Relaxed point defects in SiGe3O8 (Cmmm)

Each is one defect in a periodic cell, named by the atoms that it adds and removes. Nearby atoms may have rearranged, and its site needn't be the most stable one. Unless it was free, the lattice is the bulk crystal's, which may come from another functional.

One interstitial H atom (Ge24HO64Si8, charge +1), loosely relaxed in r2SCAN:
97
Lattice="6.1442 -6.1654 -5.6446 6.1442 6.1654 -5.6446 6.1442 -6.1654 5.6446" pbc="T T T"
O 12.237 -1.155 -9.957
O 13.479 -3.057 -8.476
O 10.406 0.013 -8.469
O 9.187 -4.279 -6.971
O 15.345 -4.252 -6.99
Ge 12.289 -3.077 -7.031
O 9.225 -1.924 -6.987
O 12.287 -1.168 -6.991
Ge 9.229 -0.006 -7.025
O 9.21 1.916 -6.982
O 10.474 -6.152 -5.644
Si 12.308 -6.163 -5.644
O 16.557 -6.141 -5.644
Si 18.266 -6.13 -5.644
O 7.397 -3.073 -5.644
Si 9.215 -3.082 -5.644
O 11.031 -3.094 -5.644
O 13.539 -3.075 -5.644
Si 15.353 -3.079 -5.645
Si 6.152 0.006 -5.644
O 7.977 -0.01 -5.644
O 10.482 0.004 -5.644
O 7.416 3.216 -5.644
O 12.283 -7.332 -4.298
O 6.152 -4.993 -4.322
O 12.295 -4.992 -4.298
O 9.188 -4.279 -4.318
O 15.346 -4.252 -4.299
Ge 6.141 -3.066 -4.261
Ge 12.289 -3.077 -4.258
O 9.225 -1.923 -4.301
O 6.147 -1.16 -4.306
O 12.287 -1.168 -4.298
Ge 9.229 -0.006 -4.264
O 6.174 1.187 -4.315
O 9.21 1.916 -4.307
Ge 6.128 3.085 -4.253
Ge 9.297 -6.156 -4.21
Ge 15.33 -6.162 -4.244
O 4.294 0.02 -2.855
Ge 9.217 -9.247 -2.819
O 13.483 -9.247 -2.814
Ge 6.147 -6.16 -2.823
O 8.036 -6.178 -2.836
Ge 12.308 -6.157 -2.814
O 14.169 -6.168 -2.808
O 10.438 -6.145 -2.789
O 4.953 -3.088 -2.825
O 7.339 -3.082 -2.83
Ge 9.212 -3.084 -2.82
O 11.087 -3.098 -2.827
O 13.479 -3.057 -2.812
Ge 6.164 0.009 -2.83
O 8.025 -0.003 -2.837
O 10.407 0.013 -2.819
O 4.942 3.067 -2.817
Ge 12.286 -9.232 -1.383
Ge 9.213 -6.165 -1.377
Ge 6.156 -3.081 -1.393
Ge 12.273 -3.081 -1.391
Ge 3.153 0.009 -1.434
Ge 9.186 0.003 -1.4
O 9.219 -8.073 -1.342
O 12.291 -7.326 -1.338
O 6.156 -4.993 -1.347
O 12.318 -4.979 -1.329
O 9.207 -4.252 -1.342
O 3.116 -1.903 -1.343
O 9.216 -1.907 -1.344
O 6.138 -1.167 -1.346
O 12.237 -1.155 -1.332
O 6.151 1.173 -1.346
O 11.029 -9.25 0
Si 6.149 -6.164 0
O 7.96 -6.168 0
O 10.472 -6.153 0
Si 3.136 -3.109 0
O 4.909 -3.096 0
O 7.4 -3.074 0
Si 9.208 -3.079 0
O 11.032 -3.087 0
H 1.685 -1.201 0.003
O 1.805 -0.196 0.001
O 7.95 -0.003 0
O 9.219 -8.073 1.342
O 6.156 -4.992 1.347
O 9.207 -4.252 1.343
O 3.116 -1.903 1.344
O 9.217 -1.907 1.345
Ge 9.213 -6.165 1.378
Ge 6.155 -3.08 1.394
Ge 9.217 -9.248 2.819
Ge 6.148 -6.16 2.824
O 8.036 -6.179 2.837
O 4.953 -3.088 2.826
Ge 9.212 -3.085 2.821
O 6.152 -4.993 4.322

One interstitial H atom (Ge24HO64Si8, charge -1), loosely relaxed in r2SCAN:
97
Lattice="6.1442 -6.1654 -5.6446 6.1442 6.1654 -5.6446 6.1442 -6.1654 5.6446" pbc="T T T"
O 12.292 -1.18 -9.945
O 10.421 0.032 -8.47
O 9.216 -4.249 -6.998
O 15.376 -4.235 -6.987
Ge 12.318 -3.089 -7.041
O 9.238 -1.9 -7.038
O 12.292 -1.18 -6.994
Ge 9.229 0.016 -7.039
O 9.202 1.932 -6.992
O 10.485 -6.154 -5.651
Si 9.245 -3.054 -5.677
O 11.073 -3.142 -5.688
O 7.966 0.025 -5.661
O 10.488 0.089 -5.673
O 7.97 -6.15 -5.646
O 14.11 -6.14 -5.633
O 16.632 -6.077 -5.622
O 7.403 -3.07 -5.645
O 13.554 -3.075 -5.645
Si 6.164 0.002 -5.645
Si 12.283 -0.001 -5.649
O 7.409 3.09 -5.649
O 9.415 -1.832 -4.55
O 12.295 -7.329 -4.305
Ge 9.224 -6.112 -4.26
Ge 15.373 -6.149 -4.256
O 6.123 -5.025 -4.337
O 12.294 -4.988 -4.301
O 9.229 -4.201 -4.311
O 15.347 -4.234 -4.302
Ge 6.122 -3.119 -4.252
Ge 12.268 -3.078 -4.266
O 6.185 -1.187 -4.29
O 12.286 -1.165 -4.316
Ge 9.242 -0.004 -4.282
O 6.167 1.157 -4.301
O 9.232 1.931 -4.308
Ge 6.174 3.076 -4.253
Ge 9.238 -9.23 -2.825
O 11.111 -9.237 -2.825
O 13.492 -9.243 -2.825
Ge 6.158 -6.15 -2.825
O 8.031 -6.159 -2.825
Ge 12.296 -6.155 -2.825
O 10.418 -6.142 -2.825
O 14.173 -6.147 -2.825
O 7.186 -3.454 -2.825
O 11.082 -3.059 -2.825
O 13.464 -3.061 -2.825
Ge 15.334 -3.066 -2.825
O 4.89 -3.046 -2.825
Ge 9.173 -2.97 -2.826
H 8.31 -1.801 -2.825
O 4.278 0.002 -2.825
Ge 6.167 -0.004 -2.825
O 10.419 -0.007 -2.825
O 8.05 0.109 -2.825
Ge 3.09 3.086 -2.825
O 4.976 3.053 -2.825
O 7.363 3.086 -2.825
Ge 12.305 -9.243 -1.386
Ge 9.224 -6.112 -1.39
Ge 6.122 -3.119 -1.398
Ge 12.268 -3.078 -1.383
O 6.185 -1.187 -1.36
Ge 3.079 0.005 -1.388
Ge 9.241 -0.004 -1.368
O 9.228 -8.052 -1.346
O 12.295 -7.329 -1.345
O 6.124 -5.025 -1.313
O 12.294 -4.989 -1.348
O 9.228 -4.201 -1.34
O 3.062 -1.894 -1.336
O 12.286 -1.165 -1.334
O 6.167 1.157 -1.349
O 9.414 -1.831 -1.1
Si 9.217 -9.233 -0.007
O 11.037 -9.235 -0.004
O 7.971 -6.15 -0.004
O 10.485 -6.154 0.002
Si 3.072 -3.068 0.002
O 4.893 -3.07 -0.001
O 7.403 -3.07 -0.005
Si 9.244 -3.054 0.026
O 11.073 -3.142 0.038
Si 6.165 0.002 -0.004
Si 12.283 -0.002 -0.001
O 9.206 -8.059 1.331
O 6.157 -4.99 1.345
O 9.216 -4.249 1.347
O 3.084 -1.887 1.34
Ge 9.224 -6.16 1.383
Ge 6.161 -3.078 1.381
O 9.238 -1.9 1.388
Ge 6.147 -6.16 2.82
O 8.028 -6.168 2.82
O 6.157 -4.99 4.294
